Relaxed crystal structures

Sc6RuTe2 (P-62m), relaxed in r2SCAN+rVV10:
{"group": "P-62m", "cell": {"a": 7.707, "c": 3.819}, "sites": [["Sc", "3f", 0.2386, 0, 0], ["Sc", "3g", 0.6122, 0, 0.5], ["Ru", "1b", 0, 0, 0.5], ["Te", "2c", "1/3", "2/3", 0]]}

Sc6RuTe2 (P-62m), relaxed in LDA:
{"group": "P-62m", "cell": {"a": 7.577, "c": 3.722}, "sites": [["Sc", "3f", 0.24, 0, 0], ["Sc", "3g", 0.6105, 0, 0.5], ["Ru", "1b", 0, 0, 0.5], ["Te", "2c", "1/3", "2/3", 0]]}

Sc2Mg2Ru (I4/mmm), relaxed in r2SCAN+rVV10:
{"group": "I4/mmm", "cell": {"a": 3.237, "c": 19.52}, "sites": [["Ru", "2a", 0, 0, 0], ["Sc", "4e", 0, 0, 0.4223], ["Mg", "4e", 0, 0, 0.1972]]}

Sc4RuCl6 (Pbam), relaxed in r2SCAN+rVV10:
{"group": "Pbam", "cell": {"a": 12.297, "b": 12.811, "c": 3.488}, "sites": [["Ru", "2a", 0, 0, 0], ["Sc", "4h", 0.1423, 0.0911, 0.5], ["Sc", "4g", 0.8962, 0.1502, 0], ["Cl", "4g", 0.2754, 0.1705, 0], ["Cl", "4h", 0.0102, 0.2523, 0.5], ["Cl", "4h", 0.2461, 0.9112, 0.5]]}

Sc4RuBr6 (Pbam), relaxed in r2SCAN+rVV10:
{"group": "Pbam", "cell": {"a": 12.825, "b": 13.403, "c": 3.614}, "sites": [["Ru", "2a", 0, 0, 0], ["Sc", "4h", 0.1349, 0.0894, 0.5], ["Sc", "4g", 0.897, 0.1425, 0], ["Br", "4g", 0.2696, 0.1727, 0], ["Br", "4h", 0.007, 0.2541, 0.5], ["Br", "4h", 0.2506, 0.9162, 0.5]]}

Sc3RuBr4 (Pnma), relaxed in r2SCAN+rVV10:
{"group": "Pnma", "cell": {"a": 11.737, "b": 3.711, "c": 18.862}, "sites": [["Ru", "4c", 0.9645, 0.25, 0.0458], ["Sc", "4c", 0.0715, 0.75, 0.1261], ["Sc", "4c", 0.8299, 0.25, 0.1604], ["Sc", "4c", 0.8103, 0.75, 0.0114], ["Br", "4c", 0.1854, 0.25, 0.2096], ["Br", "4c", 0.9302, 0.75, 0.2424], ["Br", "4c", 0.6667, 0.75, 0.123], ["Br", "4c", 0.6874, 0.25, 0.937]]}

Sc3RuBr4 (Pnma), relaxed in r2SCAN:
{"group": "Pnma", "cell": {"a": 12.11, "b": 3.736, "c": 18.981}, "sites": [["Ru", "4c", 0.9674, 0.25, 0.0469], ["Sc", "4c", 0.0714, 0.75, 0.1276], ["Sc", "4c", 0.8357, 0.25, 0.1593], ["Sc", "4c", 0.8195, 0.75, 0.0109], ["Br", "4c", 0.1817, 0.25, 0.2114], ["Br", "4c", 0.9295, 0.75, 0.2421], ["Br", "4c", 0.6785, 0.75, 0.1214], ["Br", "4c", 0.7009, 0.25, 0.9367]]}

Sc6CoTe2 (P-62m), relaxed in r2SCAN+rVV10:
{"group": "P-62m", "cell": {"a": 7.686, "c": 3.765}, "sites": [["Sc", "3f", 0.234, 0, 0], ["Sc", "3g", 0.611, 0, 0.5], ["Co", "1b", 0, 0, 0.5], ["Te", "2c", "1/3", "2/3", 0]]}

Sc3RuBr4 (I4/m), relaxed in r2SCAN+rVV10:
{"group": "I4/m", "cell": {"a": 22.232, "c": 3.675}, "sites": [["Ru", "8h", 0.7924, 0.2283, 0], ["Sc", "8h", 0.7979, 0.1397, 0.5], ["Sc", "8h", 0.9091, 0.2106, 0], ["Sc", "8h", 0.8248, 0.3076, 0.5], ["Br", "8h", 0.8044, 0.0459, 0], ["Br", "8h", 0.9226, 0.1232, 0.5], ["Br", "8h", 0.9451, 0.295, 0.5], ["Br", "8h", 0.829, 0.3985, 0]]}

Sc3RuCl4 (I4/m), relaxed in r2SCAN+rVV10:
{"group": "I4/m", "cell": {"a": 21.713, "c": 3.469}, "sites": [["Ru", "8h", 0.7945, 0.2197, 0], ["Sc", "8h", 0.7994, 0.1251, 0.5], ["Sc", "8h", 0.9087, 0.207, 0], ["Sc", "8h", 0.8225, 0.3122, 0.5], ["Cl", "8h", 0.8075, 0.0369, 0], ["Cl", "8h", 0.9204, 0.1216, 0.5], ["Cl", "8h", 0.9394, 0.2899, 0.5], ["Cl", "8h", 0.822, 0.3999, 0]]}

Sc3RuBr4 (P21/m), relaxed in r2SCAN+rVV10:
{"group": "P2_1/m", "cell": {"a": 10.191, "b": 3.557, "c": 11.578, "beta": 106.85}, "sites": [["Ru", "2e", 1.0309, 0.25, 0.1076], ["Sc", "2e", 0.2333, 0.75, 0.2312], ["Sc", "2e", 0.9657, 0.25, 0.2914], ["Sc", "2e", 0.8164, 0.75, 0.037], ["Br", "2e", 0.4161, 0.25, 0.3532], ["Br", "2e", 0.1326, 0.75, 0.4398], ["Br", "2e", 0.7561, 0.75, 0.2573], ["Br", "2e", 0.6156, 0.25, 0.9342]]}

Sc3RuBr4 (I41/a), relaxed in r2SCAN+rVV10:
{"group": "I4_1/a", "origin": 1, "cell": {"a": 11.924, "c": 21.872}, "sites": [["Ru", "16f", 0.9581, 0.1215, 0.0505], ["Sc", "16f", 0.1641, 0.0501, 0.068], ["Sc", "16f", 0.0377, 0.3244, 0.0721], ["Sc", "16f", 0.7605, 0.2341, 0.0585], ["Br", "16f", 0.2618, 0.2636, 0.0655], ["Br", "16f", 0.6362, 0.0491, 0.0584], ["Br", "16f", 0.8494, 0.4513, 0.0558], ["Br", "16f", 0.5772, 0.3448, 0.0636]]}
